Relaxed point defects in HfZr4Ge3 (I4/mcm)

Each is one defect in a periodic cell, named by the atoms that it adds and removes. Nearby atoms may have rearranged, and its site needn't be the most stable one. Unless it was free, the lattice is the bulk crystal's, which may come from another functional.

One Hf vacancy (Ge18Hf5Zr24, net moment 0.5 μB), relaxed in r2SCAN:
47
Lattice="0 10.7125 0 5.3563 -5.3563 8.1485 21.425 0 16.2969" pbc="T T T"
Zr 2.327 0.847 2.727
Zr 3.063 6.223 2.716
Hf 5.356 0 4.12
Ge 5.356 5.356 4.078
Zr 6.226 3.036 5.447
Zr 4.487 7.677 5.447
Ge 3.683 1.674 5.532
Ge 7.03 9.039 5.532
Ge 5.356 5.356 6.787
Hf 5.356 0 7.081
Zr 6.223 -3.063 8.148
Zr 8.419 -0.867 8.148
Zr 9.866 2.327 8.137
Zr 7.683 4.51 8.137
Ge 9.004 7.064 8.118
Ge 7.093 1.736 8.175
Ge 10.713 0 9.507
Hf 10.713 5.356 9.507
Zr 9.866 -2.327 10.876
Zr 13.006 -0.867 10.865
Zr 11.559 2.327 10.876
Ge 9.004 3.648 10.895
Zr 13.742 4.51 10.876
Ge 12.421 7.064 10.895
Ge 16.069 5.356 12.226
Ge 14.395 -1.674 13.481
Zr 13.033 0.87 13.566
Zr 15.199 3.036 13.566
Zr 13.749 6.226 13.596
Zr 16.938 7.677 13.566
Hf 16.069 0 14.893
Ge 16.069 5.356 14.935
Ge 17.777 -1.708 16.267
Zr 19.098 0.847 16.286
Zr 16.915 3.03 16.286
Ge 19.689 3.62 16.323
Zr 18.362 6.223 16.297
Zr 20.558 8.419 16.297
Ge 21.425 0 17.655
Ge 19.689 -3.62 18.987
Zr 22.292 -2.293 19.013
Zr 20.558 2.293 19.013
Ge 23.161 3.62 18.987
Hf 21.425 5.356 20.08
Ge 23.099 -3.683 21.63
Zr 23.745 -0.87 21.744
Zr 24.461 4.487 21.714

One Zr vacancy (Ge18Hf6Zr23), relaxed in r2SCAN:
47
Lattice="0 10.7125 0 5.3563 -5.3563 8.1485 21.425 0 16.2969" pbc="T T T"
Zr 2.321 0.882 2.703
Zr 3.032 6.224 2.699
Hf 5.353 0.02 4.084
Ge 5.354 5.361 4.085
Ge 3.627 1.714 5.437
Zr 6.205 3.045 5.431
Zr 4.557 7.696 5.528
Hf 5.35 0.018 6.782
Ge 5.385 5.381 6.822
Zr 8.274 -1.028 8.148
Ge 7.095 1.668 8.148
Zr 9.872 2.321 8.148
Zr 7.688 4.446 8.148
Ge 8.998 7.005 8.148
Ge 10.669 -0.02 9.492
Hf 10.723 5.347 9.513
Zr 13.024 -0.876 10.839
Zr 9.872 -2.332 10.877
Zr 11.556 2.305 10.864
Ge 8.988 3.651 10.89
Zr 13.759 4.499 10.856
Ge 12.457 7.057 10.875
Ge 12.474 3.675 13.487
Ge 14.344 -1.705 13.555
Zr 13.034 0.882 13.594
Ge 17.813 1.701 13.57
Zr 15.228 3.025 13.568
Zr 13.744 6.224 13.598
Zr 16.912 7.661 13.581
Hf 16.08 -0.009 14.933
Ge 16.025 5.336 14.953
Ge 17.816 -1.687 16.297
Zr 19.105 0.868 16.297
Zr 16.896 3.018 16.297
Ge 19.654 3.693 16.297
Zr 18.333 6.25 16.297
Zr 20.586 8.383 16.297
Ge 21.454 0.025 17.623
Hf 21.419 5.374 17.664
Zr 20.626 2.34 18.917
Ge 19.696 -3.642 19.008
Zr 22.274 -2.311 19.015
Ge 23.186 3.675 19.107
Hf 21.422 -5.336 20.361
Ge 21.423 0.005 20.36
Zr 24.471 4.499 21.738
Zr 23.737 -0.876 21.754

One Ge vacancy (Ge17Hf6Zr24, net moment 3.1 μB), relaxed in r2SCAN:
47
Lattice="0 10.7125 0 5.3563 -5.3563 8.1485 21.425 0 16.2969" pbc="T T T"
Zr 2.312 0.844 2.69
Zr 3.037 6.22 2.725
Ge 5.356 5.356 4.102
Ge 3.639 1.717 5.432
Zr 6.213 3.04 5.446
Zr 4.499 7.673 5.446
Ge 7.073 8.995 5.432
Hf 5.356 0 6.793
Ge 5.356 5.356 6.889
Zr 8.393 -0.863 8.14
Ge 7.074 1.716 8.144
Zr 9.849 2.319 8.14
Ge 8.996 7.074 8.144
Zr 6.2 -3.045 8.175
Zr 7.668 4.512 8.175
Ge 10.713 0 9.507
Hf 10.713 5.356 9.507
Zr 13.757 4.512 10.838
Zr 9.849 -2.319 10.873
Zr 13.032 -0.863 10.873
Zr 11.576 2.319 10.873
Ge 8.996 3.639 10.869
Ge 12.429 7.074 10.869
Hf 10.713 5.356 12.22
Ge 14.352 -1.717 13.581
Zr 13.029 0.857 13.594
Ge 17.786 1.717 13.581
Zr 15.212 3.04 13.568
Zr 13.752 6.213 13.568
Zr 16.926 7.673 13.568
Hf 16.069 0 14.941
Ge 16.069 5.356 14.911
Ge 17.785 -1.717 16.292
Zr 19.114 0.844 16.324
Zr 16.932 3.037 16.288
Ge 19.708 3.64 16.292
Zr 18.388 6.22 16.288
Zr 20.581 8.401 16.324
Hf 21.425 5.356 17.655
Ge 19.708 -3.64 19.018
Zr 22.269 -2.312 18.986
Zr 20.581 2.312 18.986
Ge 23.142 3.64 19.018
Ge 21.425 0 20.272
Hf 21.425 5.356 20.369
Zr 23.742 -0.857 21.716
Zr 24.465 4.499 21.742
